Relaxed structures from a DFT study of V on Si's site at the Si core of the basal 30° Shockley partial in SiC (P63mc)

They can include metastable forms and reference structures, such as a clean host or a free molecule. Learned potentials proposed many of the starting structures, and made any amorphous part.

The defect in the dipole's cell (C448Si447V, charge +1), relaxed in r2SCAN:
896
Lattice="19.1785 -20.1684 -0.681 18.2296 20.1684 0.7312 0 0 12.3107" pbc="T T T"
Si 11.869 0.265 0.048
Si 17.145 0.311 0.034
Si 20.815 -2.2 0.136
C 15.396 -0.33 0.089
C 17.27 -17.955 0.189
Si 20.837 -17.332 0.193
C 20.888 -15.442 0.248
C 20.896 -5.354 0.243
Si 19.103 -4.729 0.231
C 19.051 -2.834 0.161
C 24.429 -2.803 0.188
Si 15.491 -2.219 0.195
Si 26.201 -2.143 0.203
C 15.554 -15.431 0.288
Si 19.116 -14.807 0.259
C 19.141 -12.913 0.291
C 24.502 -12.927 0.313
Si 15.587 -12.284 0.327
Si 20.926 -12.289 0.291
C 15.593 -10.402 0.327
C 20.932 -10.398 0.303
Si 17.37 -9.77 0.303
Si 22.714 -9.764 0.323
C 17.362 -7.879 0.286
C 22.705 -7.862 0.317
Si 15.582 -7.26 0.3
Si 20.917 -7.245 0.284
C 15.562 -5.375 0.273
Si 13.781 -4.755 0.313
Si 24.469 -4.7 0.279
C 13.742 -2.863 0.277
Si 10.25 -2.318 0.338
C 13.807 -12.9 0.369
C 10.257 -10.39 0.43
C 26.288 -10.405 0.383
Si 12.037 -9.772 0.378
Si 28.07 -9.772 0.449
C 12.033 -7.892 0.358
Si 10.253 -7.284 0.419
Si 26.283 -7.217 0.391
C 10.249 -5.413 0.423
C 26.278 -5.302 0.358
C 28.065 -7.857 0.474
Si 8.479 -4.784 0.496
Si 29.893 -4.704 0.538
C 8.486 -2.906 0.535
C 31.671 -5.348 0.591
C 29.935 -2.798 0.593
Si 4.998 -2.222 0.649
Si 8.667 0.247 0.591
C 3.219 -2.845 0.663
Si 31.75 -2.191 0.683
C 5.073 -0.328 0.747
C 31.875 -0.294 0.834
Si 3.326 0.312 0.775
Si 35.421 0.325 0.834
Si 30.149 0.363 0.928
C 3.425 2.203 0.872
Si 7.051 2.787 0.937
C 8.848 2.114 0.989
C 30.202 2.251 1.033
Si 33.746 2.853 0.965
C 7.09 4.684 0.995
Si 5.304 5.337 0.963
Si 7.112 7.858 1.04
Si 10.699 5.295 1.122
Si 32.022 5.384 1.077
C 10.69 7.211 1.123
Si 28.479 2.98 1.156
C 28.49 4.83 1.171
Si 26.708 5.425 1.248
C 26.708 7.299 1.236
Si 12.473 7.851 1.205
Si 28.487 7.908 1.177
C 12.465 9.753 1.214
Si 24.926 10.4 1.23
C 24.928 12.28 1.225
Si 12.472 12.92 1.244
C 24.998 2.252 1.326
C 12.498 4.683 1.259
C 23.183 4.753 1.327
Si 16.077 5.349 1.329
Si 21.403 5.373 1.346
C 16.053 7.246 1.284
C 21.384 7.265 1.312
Si 17.828 7.876 1.305
Si 23.153 7.898 1.288
C 17.818 9.765 1.292
C 23.149 9.777 1.268
Si 14.249 10.388 1.26
Si 19.596 10.399 1.293
C 14.252 12.292 1.279
C 19.602 12.293 1.299
Si 17.827 12.915 1.307
Si 23.158 12.909 1.27
C 17.851 14.806 1.336
C 23.173 14.791 1.3
Si 16.08 15.438 1.334
Si 21.41 15.431 1.335
C 14.341 2.189 1.424
C 19.708 2.215 1.433
Si 12.524 2.785 1.355
Si 17.918 2.837 1.43
Si 23.22 2.866 1.379
C 17.866 4.726 1.361
C 16.128 17.336 1.392
Si 17.922 17.964 1.412
C 23.341 -0.299 1.535
Si 19.806 0.32 1.54
Si 25.065 0.354 1.453
C 17.999 19.86 1.49
C 18.06 -0.322 1.578
Si 14.452 0.298 1.602
C 19.932 -17.959 1.717
Si 18.171 -17.326 1.737
C 16.394 -2.846 1.734
C 21.728 -2.824 1.698
Si 18.149 -2.21 1.688
Si 23.496 -2.185 1.693
C 12.663 -0.352 1.696
C 18.217 -15.438 1.793
Si 16.451 -14.801 1.826
Si 21.794 -14.815 1.796
C 21.819 -12.916 1.828
Si 18.254 -12.288 1.835
Si 23.607 -12.295 1.85
C 18.26 -10.401 1.841
Si 20.039 -9.768 1.839
C 14.694 -7.88 1.848
C 20.03 -7.872 1.825
Si 18.247 -7.252 1.818
C 18.225 -5.365 1.782
C 23.58 -5.336 1.82
Si 16.44 -4.739 1.794
Si 21.779 -4.72 1.777
C 27.204 -2.721 1.816
Si 12.828 -2.234 1.809
C 16.472 -12.911 1.856
Si 12.924 -12.271 1.918
C 12.928 -10.396 1.909
C 23.609 -10.397 1.868
Si 14.703 -9.769 1.869
Si 25.393 -9.763 1.913
C 25.387 -7.85 1.919
Si 12.913 -7.265 1.885
Si 23.596 -7.233 1.861
C 12.894 -5.379 1.869
Si 11.113 -4.758 1.945
Si 27.188 -4.659 1.902
Si 9.364 -9.773 1.978
C 9.362 -7.898 1.964
Si 7.589 -7.275 2.023
Si 28.965 -7.229 2.03
C 7.597 -5.401 2.046
C 28.974 -5.318 2.045
C 11.067 -2.832 1.952
Si 5.838 -4.75 2.105
Si 7.665 -2.259 2.117
Si 29.047 -2.16 2.136
Si 32.582 -4.724 2.154
C 5.875 -2.856 2.162
C 32.63 -2.824 2.218
Si 2.348 -2.209 2.213
C 7.826 -0.367 2.195
Si 34.432 -2.201 2.26
C 2.418 -0.314 2.29
Si 0.668 0.32 2.312
Si 6.026 0.287 2.276
C 34.521 -0.305 2.359
Si 32.768 0.333 2.401
Si 27.629 0.552 2.375
C 6.125 2.174 2.443
Si 4.345 2.82 2.428
C 29.272 -0.29 2.455
C 32.847 2.222 2.495
C 4.395 4.713 2.486
Si 9.781 2.726 2.619
Si 31.098 2.87 2.574
C 9.792 4.645 2.625
C 31.127 4.754 2.62
Si 8.001 5.308 2.558
C 8.008 7.221 2.584
C 27.62 2.37 2.717
Si 29.371 5.423 2.702
C 29.377 7.297 2.708
Si 9.793 7.847 2.652
C 9.787 9.754 2.678
Si 11.569 10.39 2.743
Si 25.849 2.922 2.834
C 25.828 4.792 2.805
Si 13.396 5.328 2.8
C 13.376 7.23 2.76
C 24.043 7.282 2.824
Si 15.155 7.865 2.81
Si 20.493 7.885 2.848
Si 25.817 7.906 2.781
C 15.144 9.759 2.805
C 20.486 9.77 2.831
C 25.815 9.777 2.761
Si 16.926 10.393 2.828
Si 22.262 10.403 2.811
C 11.569 12.3 2.768
C 16.931 12.291 2.841
C 22.267 12.291 2.812
Si 15.153 12.914 2.828
Si 20.495 12.915 2.839
C 11.607 2.135 2.897
C 22.358 2.229 2.938
C 15.192 4.713 2.868
C 20.528 4.736 2.897
Si 18.745 5.361 2.892
Si 24.053 5.399 2.85
C 18.722 7.255 2.851
C 15.177 14.809 2.857
C 20.515 14.802 2.868
Si 18.749 15.435 2.885
C 18.793 17.33 2.941
C 26.054 -0.249 3.007
C 17.039 2.206 2.978
Si 15.239 2.823 2.952
Si 20.576 2.848 2.958
C 15.405 -0.334 3.134
C 20.701 -0.312 3.099
Si 17.15 0.31 3.092
Si 22.445 0.335 3.055
C 19.05 -2.834 3.242
Si 20.813 -2.2 3.216
C 17.272 -17.956 3.266
Si 20.839 -17.332 3.269
C 20.889 -15.442 3.325
Si 19.117 -14.807 3.336
C 15.563 -5.376 3.348
C 20.895 -5.354 3.323
Si 19.103 -4.729 3.31
C 13.743 -2.867 3.334
C 24.447 -2.789 3.264
Si 15.491 -2.222 3.26
Si 26.232 -2.123 3.283
Si 11.792 0.254 3.296
C 15.555 -15.432 3.363
C 13.807 -12.902 3.445
C 19.142 -12.913 3.369
C 24.5 -12.924 3.391
Si 15.587 -12.285 3.403
Si 20.927 -12.29 3.369
C 15.593 -10.403 3.401
C 20.932 -10.398 3.38
Si 17.37 -9.771 3.38
Si 22.713 -9.765 3.401
C 12.033 -7.892 3.435
C 17.362 -7.879 3.362
C 22.705 -7.864 3.395
Si 15.582 -7.26 3.377
Si 20.917 -7.245 3.363
C 26.281 -5.301 3.433
Si 13.782 -4.757 3.385
Si 24.476 -4.693 3.355
C 10.257 -10.389 3.508
C 26.288 -10.405 3.461
Si 12.037 -9.772 3.454
Si 28.07 -9.772 3.526
Si 10.252 -7.286 3.487
Si 26.284 -7.216 3.467
C 10.247 -5.416 3.493
C 28.066 -7.858 3.55
Si 8.476 -4.79 3.585
Si 29.893 -4.706 3.618
C 8.474 -2.917 3.646
Si 10.229 -2.316 3.598
C 31.671 -5.351 3.669
C 3.219 -2.844 3.735
C 29.935 -2.805 3.681
Si 5 -2.222 3.718
Si 31.749 -2.19 3.766
C 5.082 -0.327 3.79
Si 3.33 0.312 3.832
Si 8.594 0.262 3.841
C 31.863 -0.294 3.927
Si 35.429 0.323 3.909
C 3.428 2.202 3.946
Si 30.112 0.356 3.999
Si 7.037 2.802 4.022
Si 33.746 2.85 4.037
Si 5.301 5.342 4.042
C 8.812 2.138 4.085
C 30.208 2.241 4.112
C 7.082 4.694 4.074
Si 7.111 7.858 4.117
C 10.218 -0.507 4.16
Si 28.479 2.93 4.238
Si 10.7 5.295 4.196
Si 32.022 5.38 4.15
C 10.691 7.211 4.199
C 12.504 4.688 4.33
C 28.487 4.801 4.253
Si 26.712 5.417 4.325
C 26.71 7.294 4.314
Si 12.473 7.85 4.282
Si 28.487 7.91 4.255
C 12.465 9.753 4.292
C 23.15 9.776 4.345
Si 14.249 10.388 4.338
Si 24.926 10.401 4.307
C 24.929 12.282 4.301
Si 12.472 12.919 4.322
Si 23.158 12.909 4.346
C 25.001 2.261 4.4
Si 12.537 2.795 4.426
C 17.865 4.725 4.439
C 23.183 4.753 4.405
Si 16.076 5.348 4.407
Si 21.404 5.374 4.423
C 16.052 7.245 4.362
C 21.385 7.265 4.389
Si 17.828 7.875 4.383
Si 23.153 7.898 4.365
C 17.818 9.765 4.37
Si 19.596 10.399 4.371
C 14.253 12.29 4.357
C 19.603 12.292 4.377
Si 17.828 12.914 4.385
C 17.852 14.804 4.414
C 23.173 14.792 4.373
Si 16.082 15.436 4.412
Si 21.41 15.431 4.411
Si 25.114 0.372 4.513
C 14.358 2.191 4.496
C 19.705 2.215 4.511
Si 17.915 2.835 4.508
Si 23.223 2.867 4.454
C 16.132 17.333 4.47
Si 17.924 17.963 4.49
C 23.369 -0.29 4.598
Si 19.796 0.32 4.619
C 18.004 19.859 4.57
C 18.042 -0.32 4.659
Si 14.537 0.297 4.664
C 19.935 -17.96 4.795
Si 18.173 -17.327 4.813
C 16.383 -2.842 4.813
C 21.734 -2.821 4.773
Si 18.142 -2.209 4.767
Si 23.503 -2.177 4.764
C 12.848 -0.367 4.752
C 18.217 -15.439 4.87
Si 16.45 -14.802 4.902
Si 21.791 -14.811 4.875
C 16.471 -12.911 4.934
C 21.817 -12.914 4.906
Si 18.253 -12.288 4.913
Si 23.606 -12.295 4.928
C 18.259 -10.401 4.918
C 23.61 -10.397 4.947
Si 14.708 -9.775 4.946
Si 20.038 -9.768 4.916
C 14.705 -7.893 4.926
C 20.029 -7.872 4.903
Si 18.245 -7.252 4.895
Si 23.596 -7.233 4.936
C 12.927 -5.418 4.946
C 18.222 -5.364 4.86
C 23.582 -5.336 4.894
Si 16.435 -4.737 4.873
Si 21.782 -4.718 4.853
C 27.196 -2.734 4.897
Si 12.874 -2.261 4.883
Si 12.925 -12.271 4.994
C 12.929 -10.396 4.987
Si 25.393 -9.764 4.99
C 9.365 -7.891 5.042
C 25.387 -7.85 4.995
Si 12.93 -7.285 4.963
Si 11.153 -4.837 5.019
Si 27.186 -4.665 4.979
C 11.167 -3.008 5.021
Si 9.365 -9.769 5.056
Si 7.588 -7.277 5.103
Si 28.964 -7.233 5.107
C 7.589 -5.405 5.126
C 28.971 -5.327 5.121
Si 5.828 -4.756 5.183
Si 32.584 -4.729 5.229
C 5.842 -2.87 5.242
Si 7.602 -2.251 5.199
Si 29.02 -2.158 5.207
C 32.637 -2.83 5.294
Si 2.355 -2.209 5.291
Si 34.437 -2.203 5.335
C 7.614 -0.358 5.295
C 2.439 -0.314 5.367
C 34.532 -0.307 5.433
Si 0.679 0.318 5.389
Si 5.929 0.303 5.367
C 29.167 -0.267 5.504
Si 32.786 0.332 5.458
C 6.101 2.188 5.524
Si 4.335 2.831 5.508
C 32.853 2.221 5.571
Si 31.105 2.869 5.638
C 4.388 4.72 5.565
Si 8.003 5.309 5.635
Si 9.8 2.739 5.687
C 9.797 4.652 5.702
C 31.129 4.752 5.695
C 8.008 7.221 5.662
Si 9.793 7.846 5.729
C 27.595 2.363 5.793
Si 29.374 5.424 5.769
C 13.374 7.228 5.838
C 29.378 7.297 5.782
C 9.787 9.753 5.755
C 25.816 9.779 5.839
Si 11.57 10.388 5.821
C 11.569 12.298 5.846
C 10.244 -0.515 5.9
Si 25.837 2.929 5.91
C 15.19 4.712 5.949
C 25.824 4.795 5.884
Si 13.393 5.324 5.881
Si 24.051 5.401 5.927
C 18.722 7.255 5.929
C 24.043 7.283 5.902
Si 15.154 7.864 5.888
Si 20.494 7.885 5.926
Si 25.817 7.906 5.858
C 15.144 9.758 5.883
C 20.486 9.77 5.908
Si 16.926 10.393 5.906
Si 22.262 10.403 5.889
C 16.932 12.29 5.918
C 22.268 12.292 5.889
Si 15.154 12.912 5.905
Si 20.496 12.915 5.916
C 15.179 14.806 5.935
C 20.517 14.802 5.946
C 11.638 2.154 5.956
C 22.362 2.229 6.014
Si 15.235 2.822 6.032
Si 20.577 2.847 6.034
C 20.53 4.735 5.974
Si 18.746 5.361 5.969
Si 18.751 15.436 5.963
C 18.797 17.331 6.019
C 25.965 -0.283 6.072
Si 22.456 0.335 6.121
Si 27.607 0.548 6.139
C 17.036 2.206 6.06
C 15.396 -0.33 6.245
C 20.709 -0.312 6.171
Si 11.869 0.265 6.203
Si 17.145 0.311 6.189
C 17.273 -17.956 6.344
Si 20.837 -17.332 6.349
C 19.052 -2.834 6.316
C 24.432 -2.802 6.342
Si 20.816 -2.2 6.291
C 15.554 -15.433 6.441
C 20.888 -15.442 6.403
Si 19.116 -14.807 6.415
C 19.141 -12.913 6.446
Si 20.927 -12.29 6.447
C 17.362 -7.879 6.441
Si 20.917 -7.245 6.44
C 15.562 -5.375 6.429
C 20.896 -5.354 6.399
Si 19.104 -4.729 6.386
Si 24.47 -4.701 6.433
C 13.742 -2.863 6.433
Si 15.491 -2.219 6.35
Si 26.205 -2.146 6.354
C 13.806 -12.904 6.523
C 24.502 -12.928 6.469
Si 15.586 -12.286 6.482
C 15.592 -10.403 6.482
C 20.932 -10.398 6.458
C 26.287 -10.405 6.538
Si 12.037 -9.773 6.534
Si 17.369 -9.771 6.458
Si 22.714 -9.764 6.479
C 12.033 -7.892 6.514
C 22.705 -7.862 6.472
Si 15.582 -7.26 6.456
Si 26.282 -7.219 6.544
C 26.278 -5.305 6.51
Si 13.781 -4.755 6.468
Si 10.249 -2.318 6.493
C 10.257 -10.391 6.586
Si 28.07 -9.773 6.604
C 28.066 -7.859 6.628
Si 10.253 -7.284 6.574
C 10.249 -5.413 6.578
C 31.673 -5.354 6.745
Si 8.479 -4.784 6.652
Si 29.895 -4.716 6.685
C 8.486 -2.906 6.691
C 29.941 -2.817 6.737
Si 8.667 0.247 6.747
C 3.219 -2.845 6.819
Si 4.998 -2.222 6.804
Si 31.755 -2.2 6.831
C 5.073 -0.328 6.903
Si 3.326 0.312 6.931
C 31.888 -0.303 6.979
Si 30.165 0.348 7.031
Si 35.43 0.323 6.983
C 3.425 2.202 7.027
C 8.848 2.114 7.144
Si 7.051 2.787 7.093
Si 33.749 2.85 7.111
Si 5.304 5.337 7.119
C 30.207 2.237 7.18
C 7.09 4.684 7.151
Si 32.022 5.377 7.226
Si 7.112 7.858 7.195
Si 28.487 2.975 7.304
C 28.493 4.825 7.325
Si 10.698 5.295 7.277
C 10.69 7.211 7.278
Si 28.488 7.906 7.332
C 12.498 4.683 7.414
Si 26.71 5.422 7.402
C 16.053 7.246 7.439
C 26.71 7.296 7.391
Si 12.473 7.85 7.36
Si 23.153 7.897 7.443
C 12.465 9.752 7.37
C 17.818 9.765 7.448
C 23.15 9.776 7.423
Si 14.249 10.387 7.416
Si 19.597 10.399 7.448
Si 24.926 10.4 7.385
C 14.253 12.289 7.435
C 24.928 12.28 7.38
Si 12.473 12.916 7.399
Si 23.158 12.909 7.426
C 24.999 2.252 7.48
Si 12.524 2.785 7.51
Si 23.22 2.866 7.534
C 17.866 4.726 7.516
C 23.184 4.752 7.483
Si 16.077 5.349 7.484
Si 21.403 5.373 7.502
C 21.385 7.264 7.467
Si 17.828 7.876 7.46
C 19.603 12.292 7.455
Si 17.828 12.914 7.462
C 17.852 14.805 7.492
C 23.173 14.791 7.456
Si 16.082 15.436 7.489
Si 21.41 15.431 7.491
C 16.131 17.333 7.549
Si 25.069 0.355 7.605
C 14.341 2.189 7.579
C 19.707 2.215 7.587
Si 17.917 2.837 7.585
Si 17.924 17.963 7.568
C 18.005 19.859 7.646
C 18.06 -0.322 7.733
C 23.345 -0.299 7.69
Si 19.805 0.32 7.694
Si 18.149 -2.21 7.843
Si 23.498 -2.185 7.847
Si 14.452 0.298 7.758
C 19.932 -17.959 7.874
Si 18.171 -17.326 7.892
C 18.216 -15.439 7.948
C 18.225 -5.365 7.937
Si 16.44 -4.739 7.949
Si 21.779 -4.72 7.932
C 16.394 -2.846 7.889
C 21.73 -2.823 7.853
C 12.663 -0.352 7.851
Si 16.45 -14.802 7.98
Si 21.794 -14.815 7.952
C 16.472 -12.912 8.012
C 21.819 -12.916 7.983
Si 18.253 -12.288 7.99
Si 23.607 -12.295 8.005
C 18.26 -10.401 7.996
C 23.609 -10.397 8.024
Si 14.703 -9.77 8.024
Si 20.039 -9.768 7.994
C 14.694 -7.88 8.004
C 20.03 -7.872 7.98
Si 12.913 -7.265 8.04
Si 18.247 -7.253 7.973
Si 23.596 -7.234 8.016
C 12.894 -5.379 8.024
C 23.58 -5.336 7.975
C 27.194 -2.736 7.969
Si 12.828 -2.234 7.964
Si 12.925 -12.272 8.072
C 12.928 -10.398 8.064
Si 9.364 -9.773 8.133
Si 25.393 -9.764 8.068
C 9.362 -7.899 8.119
C 25.387 -7.85 8.074
Si 11.113 -4.757 8.1
Si 27.182 -4.672 8.056
C 11.067 -2.832 8.107
Si 7.589 -7.276 8.179
Si 28.964 -7.233 8.185
C 7.597 -5.401 8.201
C 28.972 -5.322 8.198
Si 5.838 -4.75 8.26
Si 32.58 -4.729 8.308
C 5.875 -2.856 8.318
Si 7.665 -2.259 8.272
Si 29.029 -2.214 8.257
C 32.628 -2.824 8.372
Si 2.348 -2.209 8.369
Si 34.435 -2.202 8.414
C 7.826 -0.368 8.35
C 2.419 -0.314 8.447
Si 6.026 0.287 8.431
C 29.261 -0.347 8.537
C 34.529 -0.306 8.511
Si 0.669 0.319 8.468
Si 32.783 0.337 8.528
Si 27.626 0.552 8.55
C 6.125 2.174 8.599
C 32.851 2.22 8.648
Si 4.345 2.819 8.584
C 4.395 4.713 8.642
Si 31.104 2.861 8.711
Si 8.001 5.308 8.714
C 8.008 7.22 8.739
Si 9.781 2.726 8.775
C 9.792 4.645 8.78
C 31.127 4.747 8.774
Si 9.793 7.846 8.807
C 9.787 9.754 8.833
C 27.626 2.37 8.867
Si 29.372 5.42 8.856
C 13.376 7.23 8.915
C 29.378 7.294 8.864
Si 25.817 7.905 8.936
C 25.816 9.777 8.917
Si 11.569 10.388 8.899
C 11.569 12.298 8.924
Si 25.846 2.922 8.989
C 15.192 4.713 9.024
C 25.83 4.79 8.96
Si 13.396 5.328 8.955
Si 18.745 5.361 9.048
Si 24.053 5.398 9.005
C 18.722 7.255 9.007
C 24.044 7.281 8.98
Si 15.155 7.865 8.966
Si 20.493 7.885 9.003
C 15.144 9.759 8.961
C 20.486 9.77 8.986
Si 16.926 10.393 8.984
Si 22.262 10.403 8.966
C 16.931 12.291 8.996
C 22.267 12.29 8.967
Si 15.153 12.913 8.983
Si 20.495 12.915 8.994
C 15.176 14.809 9.013
C 20.516 14.801 9.024
Si 18.749 15.435 9.041
C 11.607 2.135 9.052
C 17.039 2.206 9.133
C 22.357 2.229 9.092
Si 15.239 2.823 9.107
Si 20.575 2.848 9.112
C 20.528 4.736 9.052
C 18.793 17.33 9.098
C 26.057 -0.252 9.164
Si 17.149 0.31 9.247
Si 22.443 0.335 9.208
C 15.404 -0.334 9.289
C 20.7 -0.312 9.252
C 17.271 -17.955 9.422
Si 20.839 -17.332 9.425
C 19.05 -2.834 9.397
C 24.446 -2.79 9.419
Si 15.491 -2.222 9.415
Si 20.812 -2.2 9.371
Si 26.229 -2.129 9.439
C 15.554 -15.433 9.519
C 20.888 -15.442 9.481
Si 19.116 -14.808 9.492
C 19.141 -12.913 9.524
C 24.5 -12.924 9.546
Si 20.927 -12.29 9.524
C 20.932 -10.399 9.536
Si 17.37 -9.771 9.535
C 17.362 -7.879 9.517
Si 15.582 -7.26 9.533
Si 20.917 -7.246 9.518
C 15.563 -5.376 9.503
C 20.895 -5.354 9.478
Si 13.782 -4.757 9.541
Si 19.103 -4.729 9.465
Si 24.474 -4.695 9.511
C 13.743 -2.867 9.489
Si 11.792 0.254 9.452
C 13.807 -12.903 9.6
Si 15.587 -12.285 9.558
C 15.593 -10.403 9.557
C 26.287 -10.405 9.616
Si 12.037 -9.772 9.609
Si 22.713 -9.765 9.556
C 12.033 -7.892 9.591
C 22.705 -7.863 9.55
Si 10.252 -7.286 9.643
Si 26.283 -7.219 9.623
C 10.247 -5.416 9.648
C 26.279 -5.305 9.589
C 10.257 -10.389 9.663
Si 28.07 -9.773 9.682
C 28.066 -7.858 9.707
Si 8.476 -4.79 9.74
C 31.669 -5.35 9.824
Si 29.889 -4.715 9.773
C 8.474 -2.917 9.801
C 29.922 -2.803 9.831
Si 10.229 -2.316 9.754
C 3.219 -2.844 9.891
Si 5 -2.222 9.874
Si 31.738 -2.205 9.913
C 5.082 -0.327 9.946
Si 3.33 0.312 9.988
Si 8.594 0.262 9.996
C 31.877 -0.293 10.064
V 30.049 0.315 10.148
Si 35.426 0.325 10.065
C 3.428 2.202 10.102
C 8.812 2.138 10.241
Si 7.037 2.802 10.177
Si 33.747 2.852 10.193
C 7.082 4.694 10.23
Si 5.301 5.342 10.197
C 10.218 -0.507 10.316
C 30.214 2.264 10.278
Si 32.022 5.379 10.306
Si 7.111 7.858 10.273
Si 28.466 2.933 10.4
C 28.487 4.803 10.41
Si 10.7 5.295 10.351
C 10.691 7.211 10.355
Si 12.473 7.85 10.438
Si 28.487 7.909 10.41
C 12.465 9.753 10.447
C 12.504 4.688 10.485
Si 26.709 5.418 10.482
C 16.052 7.245 10.517
C 21.384 7.265 10.544
C 26.71 7.295 10.469
Si 17.828 7.876 10.538
Si 23.153 7.898 10.52
C 17.818 9.765 10.525
C 23.15 9.777 10.5
Si 14.249 10.388 10.493
Si 19.596 10.399 10.526
Si 24.926 10.401 10.462
C 14.252 12.291 10.512
C 19.602 12.292 10.533
C 24.929 12.282 10.456
Si 12.471 12.918 10.478
Si 17.827 12.914 10.54
Si 23.158 12.909 10.501
C 23.173 14.792 10.529
C 24.999 2.261 10.553
Si 12.537 2.795 10.582
Si 23.221 2.867 10.608
C 17.865 4.725 10.594
C 23.183 4.753 10.559
Si 16.076 5.348 10.562
Si 21.403 5.374 10.578
C 17.851 14.805 10.57
Si 16.081 15.437 10.567
Si 21.41 15.431 10.566
C 16.129 17.335 10.627
Si 17.923 17.964 10.646
C 23.361 -0.291 10.749
Si 25.103 0.37 10.666
C 14.358 2.191 10.651
C 19.705 2.215 10.666
Si 17.915 2.835 10.664
C 18.001 19.859 10.726
C 18.042 -0.32 10.814
Si 14.537 0.297 10.82
Si 19.796 0.32 10.774
C 21.733 -2.821 10.928
Si 18.142 -2.209 10.922
Si 23.501 -2.177 10.92
C 12.848 -0.367 10.907
C 19.934 -17.96 10.951
Si 18.171 -17.327 10.97
C 18.217 -15.439 11.026
Si 21.791 -14.811 11.03
C 18.222 -5.364 11.015
C 23.581 -5.336 11.05
Si 16.435 -4.737 11.028
Si 21.781 -4.718 11.008
C 16.383 -2.843 10.968
Si 12.874 -2.261 11.038
Si 16.45 -14.802 11.059
C 16.471 -12.911 11.089
C 21.817 -12.914 11.061
Si 12.925 -12.271 11.15
Si 18.253 -12.288 11.068
Si 23.606 -12.295 11.084
C 12.929 -10.396 11.142
C 18.259 -10.401 11.074
C 23.61 -10.397 11.102
Si 14.708 -9.775 11.102
Si 20.038 -9.768 11.072
Si 25.393 -9.763 11.146
C 14.705 -7.893 11.081
C 20.029 -7.872 11.058
Si 12.93 -7.285 11.118
Si 18.245 -7.252 11.051
Si 23.596 -7.233 11.092
C 12.927 -5.418 11.101
Si 27.182 -4.669 11.136
C 27.188 -2.735 11.052
Si 9.365 -9.769 11.211
C 9.365 -7.891 11.198
C 25.387 -7.85 11.152
Si 11.154 -4.837 11.174
C 11.167 -3.008 11.176
Si 7.588 -7.277 11.258
Si 28.963 -7.232 11.264
C 7.589 -5.405 11.281
C 28.97 -5.323 11.28
Si 5.828 -4.756 11.338
Si 32.581 -4.726 11.386
C 5.843 -2.87 11.397
C 32.628 -2.821 11.447
Si 7.602 -2.251 11.354
Si 2.355 -2.209 11.446
Si 29.004 -2.175 11.369
Si 34.431 -2.199 11.49
C 7.614 -0.358 11.45
C 2.437 -0.313 11.523
Si 0.676 0.318 11.545
Si 5.929 0.303 11.523
C 34.517 -0.302 11.586
Si 32.77 0.35 11.637
C 29.117 -0.282 11.718
C 6.101 2.188 11.679
C 32.849 2.229 11.729
Si 4.335 2.831 11.664
C 4.388 4.72 11.72
Si 9.8 2.739 11.842
Si 31.107 2.882 11.817
Si 8.003 5.309 11.791
C 8.008 7.221 11.817
C 27.588 2.372 11.948
C 9.797 4.652 11.857
C 31.129 4.761 11.855
Si 29.372 5.427 11.928
C 29.378 7.299 11.938
Si 9.793 7.846 11.885
C 9.787 9.754 11.911
C 25.821 4.799 12.04
Si 13.394 5.325 12.036
C 13.374 7.228 11.994
Si 15.154 7.864 12.044
Si 25.817 7.907 12.014
C 15.143 9.759 12.039
C 25.816 9.779 11.994
Si 11.569 10.389 11.977
Si 22.262 10.403 12.044
C 11.568 12.3 12.002
C 22.268 12.292 12.045
C 10.244 -0.515 12.055
C 11.638 2.154 12.112
Si 25.83 2.934 12.065
C 15.19 4.712 12.105
C 20.529 4.735 12.129
Si 18.746 5.361 12.125
Si 24.048 5.403 12.083
C 18.722 7.255 12.084
C 24.042 7.285 12.057
Si 20.494 7.885 12.081
C 20.486 9.771 12.064
Si 16.925 10.393 12.062
C 16.93 12.292 12.074
Si 15.152 12.914 12.061
Si 20.496 12.915 12.072
C 15.176 14.809 12.09
C 20.517 14.803 12.102
Si 18.75 15.436 12.118
C 25.937 -0.289 12.214
C 17.036 2.206 12.216
C 22.361 2.229 12.169
Si 15.236 2.822 12.188
Si 20.577 2.847 12.189
C 18.796 17.332 12.175
C 20.707 -0.312 12.326
Si 22.454 0.335 12.276
Si 27.555 0.563 12.334
